Relaxed structures from a DFT study of one Hf atom on free-standing monolayer 1T-SnS2 with two S vacancies, one in each face and as close as they can be

They can include metastable forms and reference structures, such as a clean host or a free molecule. Learned potentials proposed many of the starting structures, and made any amorphous part.

A slab (HfS30Sn16, net moment 2 μB), relaxed in r2SCAN+rVV10:
47
Lattice="14.6204 0 0 -7.3102 12.6617 0 0 0 17" pbc="T T F"
Sn 4.909 11.236 6.489
S 4.574 8.717 7.043
S 2.596 12.278 7.047
S 2.75 5.785 7.245
S 0.936 8.995 7.223
S -4.377 12.169 7.241
S 0.827 2.618 7.346
S 8.234 2.704 7.308
S 6.432 5.813 7.305
S 10.075 5.893 7.291
S -2.712 9.009 7.301
S 8.184 9.117 7.314
S -0.856 12.202 7.288
S 11.994 2.58 7.358
S -0.896 5.78 7.351
S 4.469 2.592 7.506
Sn 10.089 1.611 8.716
Sn 2.759 7.928 8.651
Sn 0.956 11.111 8.67
Sn -2.687 11.16 8.75
Sn -6.343 11.341 8.696
Sn 6.437 1.625 8.816
Sn 1.012 4.79 8.776
Sn 4.591 4.758 8.8
Sn 8.242 4.803 8.755
Sn -2.76 4.902 8.791
Sn -0.889 7.978 8.757
Sn 6.432 7.956 8.761
Sn -4.573 8.051 8.761
Hf -0.854 1.902 8.897
Sn 2.744 1.496 9.154
Sn 4.826 11.113 9.325
S 8.364 0.553 10.192
S 10.138 3.735 10.193
S 0.957 6.947 10.181
S 4.579 6.9 10.153
S 8.281 6.904 10.208
S 2.742 10.038 10.172
S -0.847 10.074 10.186
S -4.589 10.186 10.2
S 6.472 3.743 10.271
S -0.855 3.803 10.343
S -2.745 6.968 10.251
S 4.852 0.47 10.384
S 12.094 0.673 10.363
S 2.752 3.943 10.362
S 6.457 9.805 10.511

A slab (HfS30Sn16, net moment 2 μB), relaxed in r2SCAN+rVV10:
47
Lattice="14.6204 0 0 -7.3102 12.6617 0 0 0 17" pbc="T T F"
Sn 4.938 11.367 6.488
S 4.788 2.765 6.915
S 8.344 2.749 7.147
S 2.703 5.82 7.099
S -0.796 5.875 7.139
S 4.561 8.817 7.079
S -4.503 12.161 7.129
S -0.882 12.216 7.126
S 2.621 12.309 7.051
S 6.483 5.962 7.167
S 9.96 6.053 7.174
S -2.765 9.044 7.187
S 0.903 9.012 7.171
S 0.861 2.376 7.253
S 12.093 2.39 7.29
S 8.12 9.325 7.377
Sn 3.041 1.697 8.236
Sn 6.514 1.676 8.538
Sn 4.616 4.851 8.525
Sn 0.923 4.776 8.6
Sn -2.779 4.874 8.648
Sn 8.26 4.856 8.632
Sn 2.711 7.935 8.601
Sn -0.93 7.958 8.648
Sn 0.926 11.127 8.612
Sn -2.703 11.159 8.604
Sn 10.089 1.666 8.71
Sn 6.402 7.992 8.743
Sn -4.597 8.075 8.709
Hf -0.9 1.661 8.875
Sn -6.427 11.352 8.943
Sn 4.747 11.141 9.346
S 2.762 3.615 9.919
S 4.584 0.677 9.974
S 6.395 3.752 10.016
S 8.234 0.587 10.087
S 0.931 6.895 10.087
S 4.505 6.878 10.082
S -0.905 10.095 10.086
S -0.756 3.645 10.173
S 9.951 3.716 10.166
S 8.239 6.938 10.158
S -2.765 7.043 10.15
S 2.704 10.016 10.164
S -4.528 10.204 10.184
S 12.001 0.675 10.447
S 6.44 9.845 10.512

A slab (HfS30Sn16, net moment 2 μB), relaxed in r2SCAN+rVV10:
47
Lattice="14.6204 0 0 -7.3102 12.6617 0 0 0 17" pbc="T T F"
Sn 13.682 0.772 6.433
S 6.354 5.513 6.976
S 8.205 8.847 6.991
S 4.52 8.903 7.055
S 2.643 5.728 7.193
S 10.084 5.702 7.193
S -2.764 8.959 7.192
S 0.863 8.964 7.211
S 4.466 2.508 7.27
S 8.25 2.491 7.274
S -0.963 5.744 7.282
S -4.706 12.119 7.341
S -0.945 12.073 7.286
S 2.831 12.076 7.419
S 12.001 2.447 7.542
S 0.706 2.469 7.542
Sn 6.361 7.666 8.153
Sn 4.512 4.666 8.613
Sn 8.204 4.66 8.608
Sn 2.742 7.911 8.598
Sn 9.969 7.91 8.571
Sn 6.354 1.514 8.724
Sn -0.958 7.917 8.692
Sn -2.822 11.027 8.73
Sn 0.884 4.812 8.79
Sn 11.836 4.804 8.805
Sn 0.895 11.024 8.762
Sn 8.028 11.035 8.832
Sn 2.697 1.491 8.866
Sn 10.012 1.481 8.883
Sn 4.658 10.987 9.005
Hf 13.663 1.642 9.517
S 4.655 6.869 9.945
S 8.064 6.872 9.934
S 6.358 3.672 10.103
S -2.843 6.92 10.15
S 4.566 0.463 10.239
S 2.736 3.714 10.18
S 9.983 3.717 10.183
S 0.925 6.913 10.155
S -4.61 9.901 10.161
S 2.634 9.873 10.235
S -0.976 9.989 10.174
S 8.132 0.465 10.257
S -0.944 3.912 10.408
S 0.952 0.562 10.52
S 11.757 0.614 10.567

A slab (HfS30Sn16, net moment 2 μB), relaxed in r2SCAN+rVV10:
47
Lattice="14.6204 0 0 -7.3102 12.6617 0 0 0 17" pbc="T T F"
S 0.953 2.812 6.698
S -4.4 12.084 6.698
S 11.73 2.669 6.899
S -0.94 5.819 6.898
S 2.784 5.829 6.923
S 8.175 8.827 6.899
S -2.743 8.941 6.898
S 4.634 8.889 6.919
S 0.943 8.988 6.883
S -0.872 12.162 6.923
S 2.703 12.234 6.919
S 8.191 2.636 7.048
S 6.376 5.779 7.048
S 10.022 5.789 6.966
S 4.434 2.562 7.134
Sn -0.845 1.764 7.983
Sn -6.207 11.051 7.983
Sn 4.466 11.022 8.182
Sn 0.938 4.77 8.32
Sn -0.906 7.92 8.338
Sn -2.712 11.093 8.32
Sn -2.75 4.783 8.399
Sn -4.545 7.892 8.399
Sn 2.721 7.892 8.383
Sn 0.883 11.075 8.383
Sn 6.346 1.575 8.499
Sn 10.031 1.599 8.533
Sn 4.536 4.712 8.499
Sn 8.197 4.735 8.491
Sn 6.398 7.892 8.533
Sn 2.565 1.483 8.646
S -0.881 3.632 9.732
S -4.607 10.086 9.732
S 0.884 6.864 9.819
S -0.926 9.999 9.819
S 2.762 10.038 9.772
Hf 6.454 12.169 9.785
S 4.644 0.4 9.94
S 8.213 0.499 9.912
S 10.078 3.731 9.925
S 2.666 3.826 9.94
S -2.73 6.868 9.865
S 4.536 6.867 9.912
S 8.268 6.866 9.925
S 6.382 3.687 9.974
S 11.726 0.592 10.302
S 6.373 9.863 10.302

A slab (HfS30Sn16, net moment 2 μB), relaxed in r2SCAN+rVV10:
47
Lattice="14.6204 0 0 -7.3102 12.6617 0 0 0 17" pbc="T T F"
S 2.283 12.05 5.821
S 4.572 8.619 6.248
S 4.691 2.711 6.365
S -1.086 12.153 6.424
S 11.973 2.779 6.511
S 2.683 5.702 6.47
S 0.874 8.912 6.465
S 0.829 2.509 6.622
S 8.364 2.587 6.619
S -0.933 5.82 6.581
S 6.463 5.821 6.592
S 10.034 5.862 6.608
S -2.833 8.963 6.586
S -4.667 12.113 6.578
Sn 4.351 11.102 6.668
S 8.148 9.136 6.773
Sn 2.919 1.653 7.692
Sn 0.867 11.149 7.705
Sn 2.741 7.873 7.823
Sn 6.447 1.576 7.941
Sn 4.591 4.758 7.948
Sn 0.898 4.754 8.026
Sn 11.855 4.77 8.049
Sn -0.936 7.924 8.02
Sn -2.784 11.086 7.998
Sn 10.191 1.45 8.14
Sn 13.549 1.673 8.121
Sn 8.27 4.698 8.07
Sn 6.381 7.916 8.116
Sn 10.023 7.916 8.128
Sn 8.172 11.11 8.388
S 3.078 10.386 8.931
S 8.072 0.386 9.397
S 4.478 0.593 9.378
S 2.753 3.599 9.366
S 6.356 3.654 9.442
S 4.46 6.837 9.411
S 0.995 6.934 9.432
S -0.832 10.067 9.363
Hf 5.276 11.815 9.37
S 10.092 3.679 9.537
S -0.875 3.761 9.549
S 8.215 6.794 9.548
S -2.733 6.87 9.532
S -4.511 10.038 9.615
S 6.31 9.648 9.952
S 12.534 0.448 11.179

A slab (HfS30Sn16, net moment 2 μB), relaxed in r2SCAN+rVV10:
47
Lattice="14.6204 0 0 -7.3102 12.6617 0 0 0 17" pbc="T T F"
S 4.252 8.788 5.716
S 2.331 12.371 6.22
S 1.059 2.673 6.382
S 2.882 5.68 6.405
S 0.802 8.989 6.357
S 4.784 2.749 6.452
S -0.94 5.765 6.47
S -2.728 9.135 6.624
Sn 4.479 11.053 6.594
S -1.167 12.199 6.562
S 11.956 2.458 6.661
S 8.265 2.737 6.709
S 10.075 5.608 6.694
S 6.582 6.177 7.102
S -5.006 12.048 7.22
Sn 2.808 7.911 7.514
Sn 2.944 1.746 7.726
Sn 0.78 11.122 7.736
Sn 0.952 4.75 7.851
Sn -0.934 7.905 7.926
S 6.94 9.75 7.964
Sn -0.777 1.443 8.058
Sn 10.091 1.538 8.08
Sn 6.47 1.601 8.074
Sn -2.686 4.694 8.077
Sn 4.686 4.808 8.062
Sn 9.986 7.94 8.082
Sn 8.314 4.754 8.318
Sn -2.752 11.07 8.268
S 3.155 10.112 8.866
S 1.052 6.934 9.206
S 8.287 0.383 9.438
S 2.738 3.612 9.374
S -0.764 3.681 9.419
Sn 6.498 7.734 9.375
S -0.696 10.019 9.448
S 4.56 0.651 9.495
S -2.663 6.852 9.455
Sn -6.112 11.422 9.521
S 6.377 3.632 9.608
S 10.179 3.567 9.633
S 4.25 6.803 9.579
Hf 5.377 10.915 9.566
S 11.8 0.49 9.81
S -4.169 10.045 10.083
S 8.37 6.517 10.214
S 5.993 9.431 11.285

A slab (HfS30Sn16, net moment 2 μB), relaxed in r2SCAN+rVV10:
47
Lattice="14.6204 0 0 -7.3102 12.6617 0 0 0 17" pbc="T T F"
Sn 4.093 11.054 5.838
S 5.992 11.917 7.254
S 4.777 2.533 7.525
S 1.099 2.67 7.526
S 6.603 5.489 7.492
S 4.407 9.035 7.467
S 2.781 5.743 7.556
S 0.754 8.894 7.678
S 2.59 12.082 7.719
S 8.375 2.534 7.769
S 11.979 2.544 7.803
S -0.934 5.772 7.763
S -1.074 11.986 7.837
S 10.194 5.814 7.939
S -2.985 8.904 8.052
S -5.003 11.961 8.366
Sn 6.744 7.978 8.68
Sn 2.948 1.654 8.864
Sn 4.719 4.769 8.964
Sn 2.761 7.843 9
Sn -0.742 1.383 9.116
Sn 0.984 4.668 9.075
Sn 6.479 1.504 9.183
Sn 8.31 4.68 9.195
Sn 0.854 10.948 9.207
Hf 4.69 11.048 9.171
Sn 10.125 1.54 9.293
Sn -2.622 4.583 9.302
Sn -0.861 7.81 9.295
Sn -2.823 11.015 9.495
Sn -4.355 7.71 9.773
S 4.835 6.958 10.229
S 2.871 3.611 10.459
S 2.788 9.891 10.48
S 6.479 10.099 10.518
S -0.711 3.607 10.643
S 6.414 3.656 10.573
S 1.085 6.745 10.581
S 11.764 0.335 10.685
S 8.22 0.413 10.651
S 4.548 0.599 10.675
S 10.102 3.619 10.746
S 8.239 6.763 10.716
S -0.855 9.915 10.772
Sn -6.233 11.732 10.774
S -2.486 6.637 10.929
S -4.382 9.851 11.162

A slab (HfS30Sn16, net moment 2 μB), relaxed in r2SCAN+rVV10:
47
Lattice="14.6204 0 0 -7.3102 12.6617 0 0 0 17" pbc="T T F"
S 0.897 2.835 5.643
S 4.531 8.705 5.807
S 2.77 5.762 5.944
S 4.844 2.633 5.975
S 11.736 2.694 6.026
S 2.628 12.152 5.971
S 6.549 5.78 6.076
S -1.031 5.922 6.104
S 0.747 8.945 6.115
S 8.315 2.588 6.251
S 10.025 6.037 6.405
S -1.047 11.986 6.389
S -3.053 9.244 6.681
Sn -0.838 1.562 7.032
Sn 4.48 10.915 7.025
Sn 2.779 1.409 7.068
Sn 0.925 4.662 7.338
S 7.791 9.765 7.305
Sn 4.594 4.658 7.446
Sn 2.694 7.825 7.392
Sn 6.352 7.807 7.454
Sn -2.728 4.732 7.613
Sn 0.952 11.044 7.593
Sn 6.448 1.532 7.666
Sn 10.173 1.51 7.691
Sn 8.293 4.702 7.703
Sn -0.909 7.845 7.74
Sn -4.599 7.996 8.245
Sn -2.529 10.985 8.411
S 2.75 3.484 8.709
S -0.817 3.487 8.77
S 2.903 9.932 8.796
Hf 6.615 11.637 8.846
S 1.011 6.691 8.95
S 4.574 6.858 8.908
S 8.318 0.458 9.096
S 10.129 3.65 9.138
S 6.372 3.701 9.06
S 11.876 0.424 9.231
S 4.657 0.581 9.244
S 8.072 6.818 9.228
S -2.618 6.712 9.271
S -0.558 9.858 9.345
S 1.115 0.36 9.491
S -4.13 9.8 9.969
S 6.534 10.244 10.735
Sn -5.888 11.335 11.357

A slab (HfS30Sn16, net moment 2 μB), relaxed in r2SCAN+rVV10:
47
Lattice="14.6204 0 0 -7.3102 12.6617 0 0 0 17" pbc="T T F"
S 6.296 5.512 6.088
S 8.257 2.489 6.25
S 9.959 5.73 6.209
S -2.879 8.718 6.167
S 4.444 8.836 6.229
S -0.732 12.08 6.197
S 4.467 2.434 6.32
S 0.931 2.649 6.316
S 11.742 2.583 6.265
S -0.987 5.743 6.289
S 2.681 5.699 6.296
S 0.859 8.897 6.278
S -5.186 12.196 6.344
S 7.923 9.147 6.462
S 2.942 11.989 6.473
Sn 6.214 7.595 7.369
Sn -2.781 10.997 7.505
Sn 13.55 1.421 7.641
Sn 6.433 1.478 7.641
Sn 4.465 4.593 7.724
Sn 8.179 4.62 7.664
Sn 11.814 4.668 7.733
Sn 2.686 7.828 7.72
Sn 9.949 7.799 7.653
Sn -0.99 7.852 7.731
Sn 2.588 1.554 7.828
Sn 0.82 4.686 7.781
Sn 0.943 10.976 7.784
Sn 10.027 1.486 7.864
Hf 7.952 11.248 7.918
Sn 4.673 11.052 8.121
S 8.04 6.828 9.033
S 6.342 3.592 9.134
S 4.591 6.769 9.133
S 8.111 0.447 9.234
S -1.014 3.524 9.161
S 9.959 3.689 9.211
S -2.86 6.803 9.178
S 0.829 6.802 9.21
S -0.933 9.936 9.162
S -4.967 9.981 9.202
S 4.39 0.599 9.318
S 2.671 3.661 9.275
S 2.723 9.877 9.298
S 11.659 0.587 9.479
S 0.925 0.352 9.687
Sn -4.398 11.89 10.912

A slab (HfS30Sn16, net moment 2 μB), relaxed in r2SCAN+rVV10:
47
Lattice="14.6204 0 0 -7.3102 12.6617 0 0 0 17" pbc="T T F"
S 2.407 12.105 6.482
Hf 4.571 11.227 6.557
S 0.965 2.856 6.748
S 13.357 0.356 6.796
S 4.692 2.804 6.758
S 8.187 2.845 6.898
S 2.692 5.932 6.938
S 4.612 8.829 6.936
S -1.005 12.182 6.877
S -2.851 9.029 7.047
S 0.83 8.968 6.959
S -4.688 12.205 6.956
S -1.12 5.843 7.065
S 6.431 5.949 7.077
S 10.079 5.895 7.146
S 8.13 9.014 7.167
Sn 2.805 1.797 7.985
Sn 10.264 1.749 8.219
Sn 6.451 1.67 8.305
Sn 0.844 4.762 8.321
Sn 0.836 11.138 8.321
Sn 4.545 4.808 8.375
Sn -2.821 11.208 8.408
Sn 8.208 4.794 8.519
Sn 2.647 7.926 8.474
Sn -0.973 8.019 8.484
Sn -4.635 8.036 8.604
Sn 6.376 7.922 8.691
Sn 8.119 11.124 8.653
Sn -2.81 5.023 8.81
Sn -0.473 1.257 9.169
Sn 4.588 11.15 9.375
S 8.367 0.611 9.66
S 4.49 0.711 9.71
S 2.678 3.64 9.752
S 6.337 3.703 9.876
S -0.961 3.756 9.87
S 4.436 6.797 9.935
S 0.832 6.853 9.886
S -0.956 10.184 9.863
S 10.022 3.81 10.018
S 2.477 9.981 10.001
S -4.537 10.162 10.022
S 8.23 6.87 10.066
S -2.758 7.097 10.122
S 12.092 0.6 10.518
S 6.218 9.695 10.452

A slab (HfS30Sn16, net moment 2 μB), relaxed in r2SCAN+rVV10:
47
Lattice="14.6204 0 0 -7.3102 12.6617 0 0 0 17" pbc="T T F"
Sn 13.385 0.52 6.391
S 6.662 6.004 6.979
S 4.537 2.755 7.139
S 2.794 5.95 7.105
S 4.68 9.109 7.106
S 8.248 2.729 7.219
S 0.925 9.049 7.203
S 8.365 9.079 7.204
S -0.913 12.218 7.225
S 2.674 12.288 7.179
S 10.279 5.837 7.295
S -2.637 9.029 7.298
S -4.509 12.252 7.302
S 0.442 2.204 7.406
S 11.991 2.463 7.501
S -0.757 5.731 7.525
Sn 4.806 4.992 8.207
Sn 6.365 1.697 8.644
Sn 8.313 4.844 8.63
Sn 2.849 8.066 8.567
Sn 6.486 8.071 8.578
Sn 4.729 11.302 8.612
Sn -4.485 8.007 8.708
Sn -2.679 11.184 8.748
Sn 0.962 11.172 8.674
Sn 9.986 1.614 8.78
Sn 2.66 1.66 8.753
Sn -0.802 7.997 8.785
Sn -6.318 11.135 8.877
Sn 1.159 4.827 9.026
Sn -2.66 4.918 8.994
Hf -1.005 1.75 9.482
S 4.653 6.867 9.946
S 6.312 3.872 9.983
S 2.894 10.16 10.029
S 8.263 6.944 10.081
S 8.139 0.638 10.17
S 4.638 0.653 10.191
S 10.023 3.784 10.201
S 1.105 7.121 10.234
S 6.394 10.008 10.195
S -4.483 10.088 10.232
S -0.833 10.137 10.19
S -2.696 7.053 10.303
S 11.683 0.59 10.442
S 0.875 0.572 10.478
S -1.016 3.859 10.61

A slab (HfS30Sn16, net moment 2 μB), relaxed in r2SCAN+rVV10:
47
Lattice="14.6204 0 0 -7.3102 12.6617 0 0 0 17" pbc="T T F"
S 4.608 8.641 6.442
S 2.471 12.339 6.44
S 2.747 5.717 6.836
S 0.931 8.984 6.761
S -0.992 12.191 6.835
S 0.826 2.703 6.927
S -4.561 12.034 6.927
S 8.231 2.674 7.049
S -0.937 5.787 6.978
S -2.772 8.965 6.978
Sn 4.413 10.996 7.018
S 4.427 2.563 7.111
S 11.826 2.615 7.091
S 6.425 5.801 7.05
S 10.072 5.821 7.064
S 8.172 8.942 7.092
Sn 2.796 7.887 8.095
Sn 0.912 11.149 8.094
Sn 6.359 1.592 8.438
Sn 4.553 4.721 8.439
Sn 0.95 4.759 8.397
Sn -0.881 7.938 8.357
Sn -2.719 11.114 8.396
Sn -0.859 1.664 8.455
Sn -2.723 4.794 8.531
Sn 8.217 4.75 8.521
Sn -4.525 7.915 8.531
Sn -6.304 11.094 8.455
Sn 10.061 1.657 8.593
Sn 6.461 7.893 8.596
Sn 2.627 1.523 8.717
S 3.189 10.288 9.258
Hf 5.498 11.621 9.542
S 1.028 6.992 9.736
S -0.746 10.065 9.736
S 8.251 0.429 9.782
S 4.492 6.94 9.783
S -0.86 3.731 9.945
S 6.376 3.687 9.948
S -4.514 10.06 9.945
S 4.771 0.42 9.985
S 10.049 3.76 10.007
S 2.743 3.931 9.985
S 8.276 6.831 10.008
S -2.669 6.906 9.956
S 11.577 0.693 10.558
S 6.385 9.689 10.56

A slab (HfS30Sn16, net moment 2 μB), relaxed in r2SCAN+rVV10:
47
Lattice="14.6204 0 0 -7.3102 12.6617 0 0 0 17" pbc="T T F"
Sn 4.582 11.237 6.113
S 6.494 5.392 7.599
S 2.79 5.657 7.615
S -2.512 8.865 7.573
S 4.614 9.138 7.638
S -0.719 12.072 7.609
S 4.555 2.347 7.709
S 0.99 2.424 7.74
S -0.856 5.648 7.679
S 1.038 8.862 7.704
S 8.339 2.517 7.773
S 11.939 2.558 7.754
S 10.079 5.743 7.81
S 6.394 11.994 7.782
S 2.841 12.054 7.853
S -4.825 11.6 8.265
Sn -2.511 10.967 8.862
Sn 6.758 7.768 8.987
Sn 0.991 4.612 9.128
Sn 4.651 4.591 9.061
Sn -0.867 7.761 9.114
Sn 2.816 7.759 9.113
Sn 6.466 1.462 9.178
Sn 13.754 1.489 9.204
Sn -2.699 4.674 9.212
Sn 0.991 10.901 9.244
Sn 2.782 1.385 9.281
Sn 10.131 1.539 9.279
Sn 8.259 4.606 9.258
Sn 10.01 7.815 9.357
Hf 4.805 10.936 9.485
S 4.746 6.813 10.38
S 4.668 0.26 10.602
S 8.283 0.342 10.645
S 6.394 3.487 10.649
S -0.847 3.619 10.629
S 2.854 3.627 10.587
S 0.999 6.736 10.577
S -0.951 9.905 10.58
S 11.957 0.455 10.719
S 10.127 3.584 10.723
S -2.624 6.766 10.674
S 2.814 9.857 10.662
S 8.205 6.498 10.838
S 6.552 9.92 10.798
Sn -5.674 10.866 10.765
S 0.929 0.694 10.887
